Relaxed structures: F-43m TiCoSb(110) on P63/mmc InGaO3(11-20)

3 cells of TiCoSb(110) on 1 of InGaO3(11-20), with [001] along [1-100]; the film is strained by −1.5% and −2.9% in the plane and +1.8% along its normal. The learned potential PET-MAD placed the film on the substrate, for up to three pairs of terminations. DFT then relaxed up to 6 Å on each side of the interface, with the rest of the substrate held and the rest of the film rigid, and the same atoms of each slab alone.

The interface (33 Co, 22 Ga, 22 In, 66 O, 33 Sb and 33 Ti atoms), relaxed in r2SCAN+rVV10:
209
Lattice="5.753 0 0 0 12.0271 0 0 0 53.76" pbc="T T F"
O 3.847 4.84 6.819
O 1.907 10.853 6.823
O 4.141 1.071 6.868
O 0.245 3.335 6.926
O 1.613 7.084 6.868
O 5.511 9.346 6.925
In 0.028 5.654 7.024
In 5.726 11.667 7.024
Ga 4.187 2.96 7.1
Ga 1.568 8.974 7.1
In 2.872 0.064 8.444
In 2.881 6.08 8.442
O 0.965 1.006 8.464
O 4.788 7.021 8.463
O 2.98 2.9 8.569
Ga 1.085 2.981 8.555
O 2.774 8.911 8.568
Ga 4.669 8.995 8.554
O 1.109 4.961 8.729
O 4.646 10.973 8.728
In 5.741 0.053 10.235
O 3.823 1.057 10.239
O 0.05 2.939 10.189
Ga 3.882 3.018 10.25
O 3.876 4.973 10.184
In 0.012 6.068 10.234
O 1.93 7.071 10.239
Ga 1.872 9.032 10.25
O 5.703 8.95 10.189
O 1.877 10.986 10.184
In 2.877 0 11.872
O 0.959 1.052 11.872
Ga 0.959 3.007 11.872
O 2.877 3.007 11.872
O 0.959 4.962 11.872
In 2.877 6.014 11.872
O 4.794 7.065 11.872
O 2.877 9.02 11.872
Ga 4.794 9.02 11.872
O 4.794 10.976 11.872
In 0 0 13.532
O 3.835 1.052 13.532
O 0 3.007 13.532
Ga 3.835 3.007 13.532
O 3.835 4.962 13.532
In 0 6.014 13.532
O 1.918 7.065 13.532
O 0 9.02 13.532
Ga 1.918 9.02 13.532
O 1.918 10.976 13.532
In 2.877 0 15.193
O 0.959 1.052 15.193
Ga 0.959 3.007 15.193
O 2.877 3.007 15.193
O 0.959 4.962 15.193
In 2.877 6.014 15.193
O 4.794 7.065 15.193
O 2.877 9.02 15.193
Ga 4.794 9.02 15.193
O 4.794 10.976 15.193
In 0 0 16.854
O 3.835 1.052 16.854
O 0 3.007 16.854
Ga 3.835 3.007 16.854
O 3.835 4.962 16.854
In 0 6.014 16.854
O 1.918 7.065 16.854
O 0 9.02 16.854
Ga 1.918 9.02 16.854
O 1.918 10.976 16.854
In 2.877 0 18.515
O 0.959 1.052 18.515
Ga 0.959 3.007 18.515
O 2.877 3.007 18.515
O 0.959 4.962 18.515
In 2.877 6.014 18.515
O 4.794 7.065 18.515
O 2.877 9.02 18.515
Ga 4.794 9.02 18.515
O 4.794 10.976 18.515
O 3.867 1.095 20.111
O 1.914 7.078 20.143
O 0.031 9.025 20.101
O 0.015 2.954 20.163
Ga 3.839 3.039 20.202
In 0.031 6.01 20.169
Ga 1.936 9.056 20.151
O 1.934 11.009 20.232
In 5.749 12.009 20.182
O 3.854 4.972 20.262
O 1.15 4.936 21.719
O 3.014 8.823 21.709
Ga 4.883 9.036 21.746
O 4.575 11.025 21.738
In 2.901 0.27 21.816
O 2.805 2.761 21.861
Ga 0.884 2.934 21.851
In 2.907 6.186 21.873
O 4.935 7.036 21.948
O 0.893 0.886 22.022
O 0.51 9.598 22.845
O 5.374 3.302 23.11
Ga 2.068 8.834 23.332
In 0.034 5.6 23.377
In 5.72 11.574 23.537
Ga 3.594 3.069 23.627
O 1.826 7.038 23.609
O 3.851 0.76 23.729
O 3.651 5.144 23.653
O 3.078 10.056 24.325
Ti 3.406 1.014 25.528
Ti 3.464 5.146 25.539
Co 2.217 3.025 25.713
Co 2.12 7.096 25.722
Co 1.859 11.088 25.724
Sb 0.629 1.178 25.892
Sb 0.362 8.978 25.875
Ti 3.346 9.07 25.901
Sb 0.664 5.028 25.979
Co 4.905 1.044 27.884
Sb 3.45 3.063 27.853
Sb 3.424 7.015 27.896
Ti 0.517 11.052 27.884
Sb 3.37 11.118 27.864
Ti 0.574 3.055 27.974
Co 4.928 5.055 27.959
Ti 0.572 7.087 27.963
Co 4.824 9.081 28.016
Sb 0.536 1.038 30.011
Ti 3.437 1.059 29.988
Co 2.026 3.044 29.993
Ti 3.452 5.047 29.999
Sb 0.558 5.058 30.039
Co 2.018 7.058 30.006
Sb 0.545 9.079 30.033
Ti 3.429 9.07 29.999
Co 2.02 11.086 29.991
Co 4.898 1.049 32.111
Ti 0.557 3.054 32.111
Sb 3.418 3.053 32.11
Co 4.898 5.058 32.111
Ti 0.557 7.063 32.111
Sb 3.418 7.062 32.11
Co 4.898 9.067 32.111
Ti 0.557 11.072 32.111
Sb 3.418 11.071 32.11
Sb 0.542 1.048 34.21
Ti 3.433 1.05 34.211
Co 2.022 3.053 34.212
Sb 0.542 5.058 34.21
Ti 3.433 5.059 34.211
Co 2.022 7.062 34.212
Sb 0.542 9.066 34.21
Ti 3.433 9.068 34.211
Co 2.022 11.071 34.212
Co 4.898 1.049 36.312
Ti 0.557 3.054 36.312
Sb 3.418 3.053 36.311
Co 4.898 5.058 36.312
Ti 0.557 7.063 36.312
Sb 3.418 7.062 36.311
Co 4.898 9.067 36.312
Ti 0.557 11.072 36.312
Sb 3.418 11.071 36.311
Sb 0.542 1.048 38.411
Ti 3.433 1.05 38.413
Co 2.022 3.053 38.413
Sb 0.542 5.058 38.411
Ti 3.433 5.059 38.413
Co 2.022 7.062 38.413
Sb 0.542 9.066 38.411
Ti 3.433 9.068 38.413
Co 2.022 11.071 38.413
Co 4.898 1.049 40.514
Ti 0.557 3.054 40.513
Sb 3.418 3.053 40.512
Co 4.898 5.058 40.514
Ti 0.557 7.063 40.513
Sb 3.418 7.062 40.512
Co 4.898 9.067 40.514
Ti 0.557 11.072 40.513
Sb 3.418 11.071 40.512
Sb 0.532 1.049 42.622
Ti 3.428 1.05 42.581
Co 2.009 3.053 42.568
Sb 0.532 5.058 42.622
Ti 3.428 5.059 42.581
Co 2.009 7.062 42.568
Sb 0.532 9.067 42.622
Ti 3.428 9.068 42.581
Co 2.009 11.071 42.568
Sb 3.409 3.055 44.643
Sb 3.409 7.064 44.643
Sb 3.409 11.073 44.643
Co 4.85 1.05 44.689
Co 4.85 5.059 44.689
Co 4.85 9.068 44.689
Ti 0.547 3.055 44.762
Ti 0.547 7.064 44.762
Ti 0.547 11.073 44.762
Co 1.932 3.055 46.612
Co 1.932 7.064 46.612
Co 1.932 11.072 46.612
Ti 3.344 1.053 46.662
Ti 3.344 5.062 46.662
Ti 3.344 9.071 46.662
Sb 0.412 1.049 46.97
Sb 0.412 5.058 46.97
Sb 0.412 9.067 46.97

The strained slab of F-43m TiCoSb(110) alone (33 Co, 33 Sb and 33 Ti atoms), relaxed in r2SCAN+rVV10:
99
Lattice="5.753 0 0 0 12.0271 0 0 0 34.56" pbc="T T F"
Sb 0.423 0.991 6.554
Sb 0.422 5 6.554
Sb 0.422 9.009 6.554
Ti 3.359 0.991 6.93
Ti 3.358 5 6.93
Ti 3.359 9.009 6.93
Co 1.993 2.996 6.964
Co 1.993 7.005 6.964
Co 1.993 11.014 6.964
Ti 0.649 2.996 8.81
Ti 0.649 7.005 8.81
Ti 0.649 11.014 8.81
Co 4.913 0.991 8.858
Sb 3.5 2.996 8.938
Co 4.913 5 8.858
Sb 3.5 7.005 8.938
Co 4.913 9.009 8.858
Sb 3.5 11.014 8.938
Sb 0.59 0.991 10.958
Ti 3.487 0.991 10.997
Co 2.076 2.996 10.997
Sb 0.59 5 10.958
Ti 3.487 5 10.997
Co 2.076 7.005 10.997
Sb 0.59 9.009 10.958
Ti 3.487 9.009 10.997
Co 2.076 11.014 10.997
Co 4.957 0.991 13.081
Ti 0.616 2.996 13.08
Sb 3.477 2.995 13.079
Co 4.957 5 13.081
Ti 0.616 7.005 13.08
Sb 3.477 7.004 13.079
Co 4.957 9.009 13.081
Ti 0.616 11.014 13.08
Sb 3.477 11.013 13.079
Sb 0.601 0.99 15.18
Ti 3.492 0.992 15.181
Co 2.081 2.995 15.181
Sb 0.601 5 15.18
Ti 3.492 5.001 15.181
Co 2.081 7.004 15.181
Sb 0.601 9.008 15.18
Ti 3.492 9.01 15.181
Co 2.081 11.013 15.181
Co 4.957 0.991 17.282
Ti 0.616 2.996 17.281
Sb 3.477 2.995 17.28
Co 4.957 5 17.282
Ti 0.616 7.005 17.281
Sb 3.477 7.004 17.28
Co 4.957 9.009 17.282
Ti 0.616 11.014 17.281
Sb 3.477 11.013 17.28
Sb 0.601 0.99 19.381
Ti 3.492 0.992 19.382
Co 2.081 2.995 19.383
Sb 0.601 5 19.381
Ti 3.492 5.001 19.382
Co 2.081 7.004 19.383
Sb 0.601 9.008 19.381
Ti 3.492 9.01 19.382
Co 2.081 11.013 19.383
Co 4.957 0.991 21.483
Ti 0.616 2.996 21.483
Sb 3.477 2.995 21.482
Co 4.957 5 21.483
Ti 0.616 7.005 21.483
Sb 3.477 7.004 21.482
Co 4.957 9.009 21.483
Ti 0.616 11.014 21.483
Sb 3.477 11.013 21.482
Co 2.068 2.995 23.537
Co 2.068 7.004 23.537
Co 2.068 11.013 23.537
Sb 0.591 0.991 23.591
Ti 3.487 0.992 23.55
Sb 0.591 5 23.591
Ti 3.487 5.001 23.55
Sb 0.591 9.009 23.591
Ti 3.487 9.01 23.55
Sb 3.468 2.997 25.612
Sb 3.468 7.006 25.612
Sb 3.468 11.015 25.612
Co 4.909 0.992 25.658
Ti 0.606 2.997 25.732
Co 4.909 5.001 25.658
Ti 0.606 7.006 25.732
Co 4.909 9.01 25.658
Ti 0.606 11.015 25.732
Ti 3.403 0.995 27.631
Co 1.991 2.997 27.582
Ti 3.403 5.004 27.631
Co 1.991 7.006 27.582
Ti 3.403 9.013 27.631
Co 1.991 11.014 27.582
Sb 0.471 0.991 27.939
Sb 0.471 5 27.939
Sb 0.471 9.009 27.939
